Relaxed structures: I-42d SiO2(101) on R-3c AlF3(10-11)

4 cells of SiO2(101) on 4 of AlF3(10-11), with [010] along [1-210]; the film is strained by −0.2% and −1.8% in the plane and −0.3% along its normal. The learned potential PET-MAD placed the film on the substrate, for up to three pairs of terminations. DFT then relaxed up to 6 Å on each side of the interface, with the rest of the substrate held and the rest of the film rigid, and the same atoms of each slab alone.

The interface (40 Al, 120 F, 80 O and 40 Si atoms), relaxed in r2SCAN+rVV10:
280
Lattice="-9.5902 0 0 4.7951 -8.7683 0 0 0 56" pbc="T T F"
F 4.537 -8.569 7.604
F 2.139 -4.184 7.604
F 0.054 -7.799 7.692
F -2.343 -3.415 7.692
F 2.534 -7.51 8.882
F 0.136 -3.125 8.882
Al 4.347 -7.992 9.12
Al 1.949 -3.608 9.12
Al 0.701 -7.998 9.174
Al -1.697 -3.613 9.174
F -3.57 -8.697 9.7
F -4.673 -6.446 9.699
F -0.985 -5.078 9.732
F -5.967 -4.313 9.7
F -7.07 -2.062 9.699
F -3.382 -0.694 9.732
F -0.943 -8.672 10.139
F -3.341 -4.287 10.139
F 0.656 -6.737 10.333
F -1.741 -2.353 10.333
F 1.376 -4.39 10.6
F -1.022 -0.006 10.6
Al -4.825 -5.073 10.868
Al -7.223 -0.689 10.868
Al 0.009 -5.33 11.236
Al -2.388 -0.946 11.236
F -6.228 -6.112 11.652
F -8.625 -1.727 11.652
F -1.385 -6.222 11.753
F -3.782 -1.838 11.753
F -2.855 -8.195 12.058
F 1.879 -8.225 12.09
F -5.253 -3.811 12.058
F -0.518 -3.841 12.09
F -3.789 -5.882 12.208
F -6.187 -1.498 12.208
F 0.952 -5.881 12.605
F -1.446 -1.497 12.605
Al -2.43 -6.778 13.062
Al 2.428 -6.775 13.064
Al -4.828 -2.394 13.062
Al 0.031 -2.391 13.064
F -0.957 -7.682 13.656
F 3.839 -7.682 13.656
F -3.354 -3.298 13.656
F 1.441 -3.298 13.656
F -1.913 -5.357 14.054
F 2.882 -5.357 14.054
F -4.311 -0.973 14.054
F 0.484 -0.973 14.054
F -3.354 -7.417 14.452
F 1.441 -7.417 14.452
F -5.752 -3.033 14.452
F -0.957 -3.033 14.452
Al -4.795 -8.318 15.039
Al 0 -8.318 15.039
Al -7.193 -3.933 15.039
Al -2.398 -3.933 15.039
F -3.839 -4.834 15.626
F 0.956 -4.834 15.626
F -6.236 -0.45 15.626
F -1.441 -0.45 15.626
F -5.28 -6.894 16.024
F -0.485 -6.894 16.024
F -7.677 -2.51 16.024
F -2.882 -2.51 16.024
F -6.236 -4.569 16.423
F -1.441 -4.569 16.423
F -8.634 -0.185 16.423
F -3.839 -0.185 16.423
Al -4.795 -5.47 17.009
Al 0 -5.47 17.009
Al -7.193 -1.086 17.009
Al -2.398 -1.086 17.009
F -3.354 -6.371 17.596
F 1.441 -6.371 17.596
F -5.752 -1.986 17.596
F -0.957 -1.986 17.596
F -1.913 -8.43 17.995
F 2.882 -8.43 17.995
F -4.311 -4.046 17.995
F 0.484 -4.046 17.995
F -5.752 -6.106 18.393
F -0.957 -6.106 18.393
F -8.149 -1.722 18.393
F -3.354 -1.722 18.393
Al -2.398 -7.006 18.98
Al 2.398 -7.006 18.98
Al -4.795 -2.622 18.98
Al 0 -2.622 18.98
F -3.839 -7.907 19.567
F 0.956 -7.907 19.567
F -6.236 -3.523 19.567
F -1.441 -3.523 19.567
F -2.882 -5.583 19.965
F 1.913 -5.583 19.965
F -5.28 -1.198 19.965
F -0.485 -1.198 19.965
F -1.441 -7.642 20.363
F 3.354 -7.642 20.363
F -3.839 -3.258 20.363
F 0.956 -3.258 20.363
Al -4.795 -8.543 20.95
Al 0 -8.543 20.95
Al -7.193 -4.159 20.95
Al -2.398 -4.159 20.95
F -5.752 -5.06 21.537
F -0.956 -5.06 21.537
F -8.149 -0.675 21.537
F -3.354 -0.675 21.537
F -4.311 -7.119 21.935
F 0.484 -7.119 21.935
F -6.708 -2.735 21.935
F -1.913 -2.735 21.935
F -3.351 -4.806 22.338
F 1.43 -4.789 22.337
F -5.751 -0.394 22.331
F -0.944 -0.426 22.339
Al -4.816 -5.694 22.927
Al -0.008 -5.702 22.94
Al -7.185 -1.294 22.893
Al -2.377 -1.324 22.937
F 3.342 -6.618 23.474
F -3.818 -2.233 23.516
F 0.98 -2.211 23.457
F -1.483 -6.519 23.632
F 1.889 -8.67 23.863
F -2.924 -8.636 23.854
F -5.27 -4.238 23.88
F -0.457 -4.267 23.952
F -3.857 -6.295 24.348
F 0.955 -6.342 24.304
F -1.37 -1.998 24.321
F -6.238 -1.864 24.297
Al -2.505 -7.302 24.943
Al 2.369 -7.27 24.893
Al -4.849 -2.787 24.885
Al 0.169 -2.848 24.887
F 3.802 -8.219 25.399
F 1.595 -3.732 25.436
F -1.018 -8.078 25.499
F -3.339 -3.73 25.48
F 3.026 -5.905 25.812
F 0.619 -1.475 25.928
F -4.224 -1.437 25.882
F -3.472 -7.984 26.249
F 1.418 -7.943 26.246
F -2.101 -5.9 26.217
F -5.724 -3.496 26.21
F -0.755 -3.549 26.338
Al -2.231 -4.272 26.604
Al -0.224 -0.142 26.823
Al -7.068 -4.572 26.893
Al -4.898 -0.006 26.854
F 1.054 -5.303 27.333
F -1.457 -1.25 27.296
F -6.071 -1.097 27.416
F -7.67 -3.075 28.004
F -2.839 -3.753 28.144
O -5.047 -7.902 28.215
O -0.171 -7.696 28.207
F -5.984 -4.887 28.178
Si 3.883 -7.735 29.642
Si -0.847 -7.57 29.62
O -2.193 -6.631 29.597
Si 1.677 -3.187 29.604
O 2.586 -6.791 29.683
O -4.194 -2.1 29.703
O 0.548 -2.053 29.732
Si -3.21 -3.338 29.794
O 1.155 -4.602 30.101
O -3.813 -4.697 30.306
O -1.431 -0.391 30.266
O -6.075 -0.242 30.257
O -1.784 -2.999 30.39
O -6.591 -2.814 30.406
Si 1.53 -6.089 30.645
Si -5.487 -1.672 30.626
O -4.585 -7.177 30.695
O 0.152 -6.912 30.721
Si -3.31 -6.213 30.684
Si -0.737 -1.768 30.653
O -2.663 -6.146 32.162
O 2.138 -6.025 32.152
O -0.26 -1.795 32.186
O -5.007 -1.748 32.169
Si -3.202 -6.028 33.679
Si 1.593 -6.018 33.668
O -4.395 -4.942 33.72
O 0.392 -4.944 33.725
Si -5.595 -1.643 33.676
Si -0.81 -1.642 33.692
O -6.803 -0.576 33.712
O -2.006 -0.564 33.713
O -3.754 -7.452 34.189
O 1.042 -7.452 34.189
O -6.151 -3.068 34.189
O -1.356 -3.068 34.189
O -2.003 -5.572 34.657
O 2.792 -5.572 34.657
Si -5.599 -4.497 34.699
Si -0.804 -4.497 34.699
O -4.401 -1.187 34.657
O 0.394 -1.187 34.657
Si -7.997 -0.113 34.699
Si -3.202 -0.113 34.699
O -5.045 -4.426 36.213
O -0.25 -4.426 36.213
O -7.443 -0.042 36.213
O -2.648 -0.042 36.213
Si -3.201 -8.738 37.727
Si 1.594 -8.738 37.727
Si -5.599 -4.354 37.727
Si -0.804 -4.354 37.727
O -4.402 -7.664 37.769
O 0.393 -7.664 37.769
O -6.799 -3.28 37.769
O -2.004 -3.28 37.769
O -6.151 -5.782 38.237
O -1.356 -5.782 38.237
O -8.549 -1.398 38.237
O -3.753 -1.398 38.237
O -2.003 -8.285 38.705
O 2.792 -8.285 38.705
Si -5.599 -7.21 38.747
Si -0.804 -7.21 38.747
O -4.401 -3.901 38.705
O 0.394 -3.901 38.705
Si -7.997 -2.826 38.747
Si -3.202 -2.826 38.747
O -5.045 -7.139 40.261
O -0.25 -7.139 40.261
O -7.443 -2.755 40.261
O -2.648 -2.755 40.261
Si -5.599 -7.067 41.776
Si -0.804 -7.067 41.776
O -2.004 -5.993 41.818
O 2.791 -5.993 41.818
Si -7.997 -2.683 41.776
Si -3.201 -2.683 41.776
O -4.402 -1.609 41.818
O 0.393 -1.609 41.818
O -1.356 -8.495 42.286
O 3.439 -8.495 42.286
O -3.753 -4.111 42.286
O 1.042 -4.111 42.286
O -4.401 -6.614 42.754
O 0.394 -6.614 42.754
Si -3.202 -5.539 42.796
Si 1.594 -5.539 42.796
O -6.799 -2.23 42.754
O -2.003 -2.23 42.754
Si -5.599 -1.155 42.796
Si -0.804 -1.155 42.796
O -2.666 -5.415 44.337
O 2.129 -5.415 44.337
O -5.075 -1.105 44.321
O -0.28 -1.105 44.321
O -2.132 -8.719 45.809
O 2.663 -8.719 45.809
Si -3.355 -5.563 45.796
Si 1.44 -5.563 45.796
Si -5.653 -0.9 45.822
Si -0.858 -0.9 45.822
O -4.498 -4.372 45.854
O 0.297 -4.372 45.854
O -3.957 -6.944 46.2
O 0.838 -6.944 46.2
Si -5.922 -3.918 46.29
Si -1.127 -3.918 46.29
O -6.278 -2.414 46.279
O -1.483 -2.414 46.279
O -2.178 -4.966 46.795
O 2.617 -4.966 46.795
O -4.456 -0.623 46.828
O 0.339 -0.623 46.828
Si -3.247 -8.277 46.982
Si 1.548 -8.277 46.982
O -2.651 -7.961 48.36
O 2.144 -7.961 48.36

The strained slab of I-42d SiO2(101) alone (80 O and 40 Si atoms), relaxed in r2SCAN+rVV10:
120
Lattice="-9.5902 0 0 4.7951 -8.7683 0 0 0 33.6" pbc="T T F"
O -4.895 -7.954 6.762
O -0.1 -7.954 6.762
Si -0.806 -7.702 8.084
Si 3.989 -7.702 8.084
O -2.059 -6.629 8.231
O 2.737 -6.629 8.231
O -4.442 -2.207 8.272
O 0.353 -2.207 8.272
O -3.832 -4.797 8.733
O 0.963 -4.797 8.733
Si -3.41 -3.315 8.669
Si 1.385 -3.315 8.669
O -6.307 -0.291 8.845
O -1.512 -0.291 8.845
O -6.771 -2.89 9.101
O -1.976 -2.89 9.101
Si -3.256 -6.322 9.216
Si 1.539 -6.322 9.216
Si -5.669 -1.661 9.226
Si -0.874 -1.661 9.226
O -4.554 -7.232 9.334
O 0.241 -7.232 9.334
O -2.66 -6.077 10.717
O 2.135 -6.077 10.717
O -5.06 -1.794 10.722
O -0.265 -1.794 10.722
Si -3.205 -6.037 12.224
Si 1.59 -6.037 12.224
Si -5.606 -1.656 12.248
Si -0.81 -1.656 12.248
O -4.397 -4.945 12.284
O 0.398 -4.945 12.284
O -6.809 -0.59 12.271
O -2.014 -0.59 12.27
O -3.758 -7.466 12.747
O 1.037 -7.466 12.747
O -6.155 -3.082 12.747
O -1.36 -3.082 12.747
O -2.008 -5.585 13.215
O 2.787 -5.585 13.215
O -4.405 -1.201 13.215
O 0.39 -1.201 13.215
Si -5.604 -4.51 13.257
Si -0.809 -4.51 13.257
Si -8.001 -0.126 13.257
Si -3.206 -0.126 13.257
O -5.05 -4.439 14.771
O -0.255 -4.439 14.771
O -7.448 -0.055 14.771
O -2.652 -0.055 14.771
Si -3.206 -8.752 16.285
Si 1.589 -8.752 16.285
O -4.406 -7.677 16.327
O 0.389 -7.677 16.327
Si -5.604 -4.367 16.285
Si -0.808 -4.367 16.285
O -6.804 -3.293 16.327
O -2.009 -3.293 16.327
O -6.155 -5.795 16.795
O -1.36 -5.795 16.795
O -8.553 -1.411 16.795
O -3.758 -1.411 16.795
O -2.008 -8.299 17.263
O 2.787 -8.299 17.263
Si -5.604 -7.224 17.305
Si -0.809 -7.224 17.305
O -4.405 -3.914 17.263
O 0.39 -3.914 17.263
Si -8.001 -2.84 17.305
Si -3.206 -2.84 17.305
O -5.05 -7.153 18.82
O -0.255 -7.153 18.82
O -7.448 -2.769 18.82
O -2.652 -2.769 18.82
Si -5.603 -7.081 20.334
Si -0.808 -7.081 20.334
Si -8.001 -2.697 20.334
Si -3.206 -2.697 20.334
O -2.009 -6.007 20.376
O 2.786 -6.007 20.376
O -4.406 -1.623 20.376
O 0.389 -1.623 20.376
O -1.36 -8.509 20.844
O 3.435 -8.509 20.844
O -3.758 -4.125 20.844
O 1.037 -4.125 20.844
O -4.405 -6.628 21.312
O 0.39 -6.628 21.312
O -6.803 -2.244 21.312
O -2.008 -2.244 21.312
Si -3.206 -5.553 21.354
Si 1.589 -5.553 21.354
Si -5.604 -1.169 21.354
Si -0.809 -1.169 21.354
O -2.67 -5.428 22.895
O 2.125 -5.428 22.895
O -5.08 -1.118 22.879
O -0.284 -1.118 22.879
O -2.136 -8.733 24.367
O 2.659 -8.733 24.367
Si -3.359 -5.576 24.354
Si 1.436 -5.576 24.354
O -4.503 -4.385 24.412
O 0.292 -4.385 24.412
Si -5.657 -0.913 24.38
Si -0.862 -0.913 24.38
O -3.961 -6.958 24.758
O 0.834 -6.958 24.758
Si -5.926 -3.932 24.848
Si -1.131 -3.932 24.848
O -6.283 -2.427 24.837
O -1.488 -2.427 24.837
O -2.183 -4.98 25.354
O 2.612 -4.98 25.354
O -4.461 -0.637 25.386
O 0.334 -0.637 25.386
Si -3.252 -8.29 25.541
Si 1.544 -8.29 25.541
O -2.656 -7.975 26.918
O 2.139 -7.975 26.918

The interface (40 Al, 120 F, 80 O and 40 Si atoms), relaxed in r2SCAN+rVV10:
280
Lattice="-9.5902 0 0 4.7951 -8.7683 0 0 0 56" pbc="T T F"
F 4.537 -8.569 7.358
F 0.054 -7.799 7.446
F 2.139 -4.184 7.358
F -2.343 -3.415 7.446
F 2.534 -7.51 8.636
F 0.136 -3.125 8.636
Al 0.701 -7.998 8.928
Al 4.347 -7.992 8.873
Al -1.697 -3.613 8.928
Al 1.949 -3.608 8.873
F -3.57 -8.697 9.454
F -4.673 -6.446 9.453
F -0.985 -5.078 9.485
F -5.967 -4.313 9.454
F -7.07 -2.062 9.453
F -3.382 -0.694 9.485
F -0.943 -8.672 9.893
F -3.341 -4.287 9.893
F 0.656 -6.737 10.087
F -1.741 -2.353 10.087
F 1.376 -4.39 10.354
F -1.022 -0.006 10.354
Al -4.825 -5.073 10.621
Al -7.223 -0.689 10.621
Al 0.009 -5.33 10.99
Al -2.388 -0.946 10.99
F -6.228 -6.112 11.406
F -8.625 -1.727 11.406
F -1.385 -6.222 11.507
F -3.782 -1.838 11.507
F -2.855 -8.195 11.812
F 1.879 -8.225 11.844
F -5.253 -3.811 11.812
F -0.518 -3.841 11.844
F -3.789 -5.882 11.962
F -6.187 -1.498 11.962
F 0.952 -5.881 12.358
F -1.446 -1.497 12.358
Al -2.43 -6.778 12.816
Al 2.428 -6.775 12.818
Al -4.828 -2.394 12.816
Al 0.031 -2.391 12.818
F -0.957 -7.682 13.41
F 3.839 -7.682 13.41
F -3.354 -3.298 13.41
F 1.441 -3.298 13.41
F -1.913 -5.357 13.808
F 2.882 -5.357 13.808
F -4.311 -0.973 13.808
F 0.484 -0.973 13.808
F -3.354 -7.417 14.206
F 1.441 -7.417 14.206
F -5.752 -3.033 14.206
F -0.957 -3.033 14.206
Al -4.795 -8.318 14.793
Al 0 -8.318 14.793
Al -7.193 -3.933 14.793
Al -2.398 -3.933 14.793
F -3.839 -4.834 15.38
F 0.956 -4.834 15.38
F -6.236 -0.45 15.38
F -1.441 -0.45 15.38
F -5.28 -6.894 15.778
F -0.485 -6.894 15.778
F -7.677 -2.51 15.778
F -2.882 -2.51 15.778
F -6.236 -4.569 16.176
F -1.441 -4.569 16.176
F -8.634 -0.185 16.176
F -3.839 -0.185 16.176
Al -4.795 -5.47 16.763
Al 0 -5.47 16.763
Al -7.193 -1.086 16.763
Al -2.398 -1.086 16.763
F -3.354 -6.371 17.35
F 1.441 -6.371 17.35
F -5.752 -1.986 17.35
F -0.957 -1.986 17.35
F -1.913 -8.43 17.748
F 2.882 -8.43 17.748
F -4.311 -4.046 17.748
F 0.484 -4.046 17.748
F -5.752 -6.106 18.146
F -0.957 -6.106 18.146
F -8.149 -1.722 18.146
F -3.354 -1.722 18.146
Al -2.398 -7.006 18.733
Al 2.398 -7.006 18.733
Al -4.795 -2.622 18.733
Al 0 -2.622 18.733
F -3.839 -7.907 19.32
F 0.956 -7.907 19.32
F -6.236 -3.523 19.32
F -1.441 -3.523 19.32
F -2.882 -5.583 19.718
F 1.913 -5.583 19.718
F -5.28 -1.198 19.718
F -0.485 -1.198 19.718
F -1.441 -7.642 20.117
F 3.354 -7.642 20.117
F -3.839 -3.258 20.117
F 0.956 -3.258 20.117
Al -4.795 -8.543 20.704
Al 0 -8.543 20.704
Al -7.193 -4.159 20.704
Al -2.398 -4.159 20.704
F -5.752 -5.06 21.291
F -0.956 -5.06 21.291
F -8.149 -0.675 21.291
F -3.354 -0.675 21.291
F -4.311 -7.119 21.689
F 0.484 -7.119 21.689
F -6.708 -2.735 21.689
F -1.913 -2.735 21.689
F -3.372 -4.752 22.049
F 1.426 -4.751 22.054
F -5.758 -0.416 22.083
F -0.963 -0.411 22.085
Al -4.752 -5.691 22.691
Al 0.042 -5.69 22.689
Al -7.213 -1.311 22.675
Al -2.417 -1.311 22.676
F 0.954 -2.255 23.289
F -3.842 -2.248 23.296
F -1.216 -6.694 23.494
F 3.578 -6.69 23.497
F -2.868 -8.634 23.651
F 1.921 -8.641 23.658
F -5.288 -4.289 23.698
F -0.489 -4.285 23.694
F 1.218 -6.167 23.948
F -3.582 -6.16 23.957
F -6.28 -1.951 24.049
F -1.487 -1.95 24.052
Al -2.392 -7.275 24.74
Al 2.401 -7.28 24.74
Al -4.867 -2.827 24.671
Al -0.07 -2.825 24.669
F -3.51 -3.751 25.474
F 1.286 -3.753 25.473
F -1.257 -8.304 25.633
F 3.539 -8.306 25.631
F -4.37 -1.406 25.581
F 0.429 -1.409 25.586
F -3.766 -7.597 25.806
F 1.027 -7.6 25.807
F -1.919 -5.877 25.873
F 2.866 -5.881 25.872
F -5.898 -3.446 26.018
F -1.098 -3.446 26.017
Al -2.43 -4.416 26.663
Al 2.362 -4.42 26.664
Al -9.392 -0.089 26.791
Al -4.599 -0.092 26.792
F -4.095 -5.424 27.347
F 0.695 -5.43 27.344
O -7.915 -0.397 27.621
O -3.121 -0.402 27.62
F -5.673 -1.043 27.808
F -0.869 -1.049 27.808
O -5.341 -7.543 28.104
O -0.541 -7.548 28.106
F -6.921 -4.178 28.256
F -2.124 -4.175 28.255
Si -2.029 -8.503 28.565
Si 2.764 -8.508 28.563
Si -4.255 -6.433 28.665
Si 0.543 -6.438 28.667
O -2.817 -7.045 28.914
O 1.984 -7.045 28.918
O -4.678 -5.482 29.872
O 0.121 -5.486 29.873
O -6.745 -0.438 30.007
O -1.955 -0.441 30.006
Si -4.146 -5.154 31.387
Si 0.649 -5.153 31.387
O -4.759 -8.662 31.479
O 0.039 -8.662 31.477
O 1.722 -3.95 31.483
O -3.077 -3.949 31.484
Si -6.173 -0.659 31.48
Si -1.382 -0.659 31.478
O -5.946 -2.214 31.822
O -1.157 -2.212 31.823
O -3.432 -6.46 32
O 1.362 -6.46 31.999
O -5.459 -4.769 32.226
O -0.666 -4.773 32.226
Si -6.559 -3.598 32.371
Si -1.765 -3.6 32.371
Si -3.758 -7.95 32.515
Si 1.039 -7.951 32.515
O -7.179 -0.024 32.589
O -2.384 -0.029 32.591
O -4.506 -7.882 33.947
O 0.289 -7.882 33.947
O -6.903 -3.497 33.947
O -2.108 -3.497 33.947
Si -3.952 -7.81 35.461
Si 0.843 -7.81 35.461
O -2.752 -6.736 35.503
O 2.043 -6.736 35.503
Si -6.35 -3.425 35.461
Si -1.554 -3.425 35.461
O -5.149 -2.351 35.503
O -0.354 -2.351 35.503
O -5.798 -4.854 35.971
O -1.003 -4.854 35.971
O -8.195 -0.469 35.971
O -3.4 -0.469 35.971
O -5.15 -7.357 36.439
O -0.355 -7.357 36.439
O -7.548 -2.973 36.439
O -2.753 -2.973 36.439
Si -1.554 -6.282 36.481
Si 3.241 -6.282 36.481
Si -3.952 -1.898 36.481
Si 0.843 -1.898 36.481
O -2.108 -6.211 37.995
O 2.687 -6.211 37.995
O -4.506 -1.827 37.995
O 0.289 -1.827 37.995
Si -1.555 -6.139 39.509
Si 3.241 -6.139 39.509
Si -3.952 -1.755 39.509
Si 0.843 -1.755 39.509
O -5.149 -5.065 39.551
O -0.354 -5.065 39.551
O -7.547 -0.681 39.551
O -2.752 -0.681 39.551
O -1.002 -7.567 40.019
O 3.793 -7.567 40.019
O -3.4 -3.183 40.019
O 1.395 -3.183 40.019
O -2.753 -5.686 40.487
O 2.043 -5.686 40.487
Si -3.952 -4.611 40.529
Si 0.843 -4.611 40.529
O -5.15 -1.302 40.487
O -0.355 -1.302 40.487
Si -6.35 -0.227 40.529
Si -1.554 -0.227 40.529
O -4.506 -4.54 42.044
O 0.29 -4.54 42.044
O -6.903 -0.156 42.044
O -2.108 -0.156 42.044
Si -6.113 -0.288 43.437
Si -1.318 -0.288 43.437
Si -3.859 -4.647 43.523
Si 0.936 -4.647 43.523
O -7.385 -3.669 43.509
O -2.59 -3.669 43.509
O -4.874 -8.057 43.601
O -0.079 -8.057 43.601
O -5.584 -1.782 43.66
O -0.789 -1.782 43.66
O -3.257 -6.121 43.883
O 1.538 -6.121 43.883
Si -6.204 -3.078 44.412
Si -1.408 -3.078 44.412
Si -3.737 -7.477 44.597
Si 1.058 -7.477 44.597
O -5.008 -4.162 44.58
O -0.213 -4.162 44.58
O -2.461 -8.699 44.669
O 2.334 -8.699 44.669
O -6.958 -2.469 45.727
O -2.163 -2.469 45.727
O -4.143 -7.209 46.097
O 0.652 -7.209 46.097
Si -6.829 -0.937 46.25
Si -2.034 -0.937 46.25
O -5.29 -0.66 46.407
O -0.495 -0.66 46.407
Si -4.422 -8.315 47.35
Si 0.373 -8.315 47.35
O -7.795 -0.405 47.35
O -3 -0.405 47.35
O -5.063 -7.819 48.638
O -0.268 -7.819 48.638
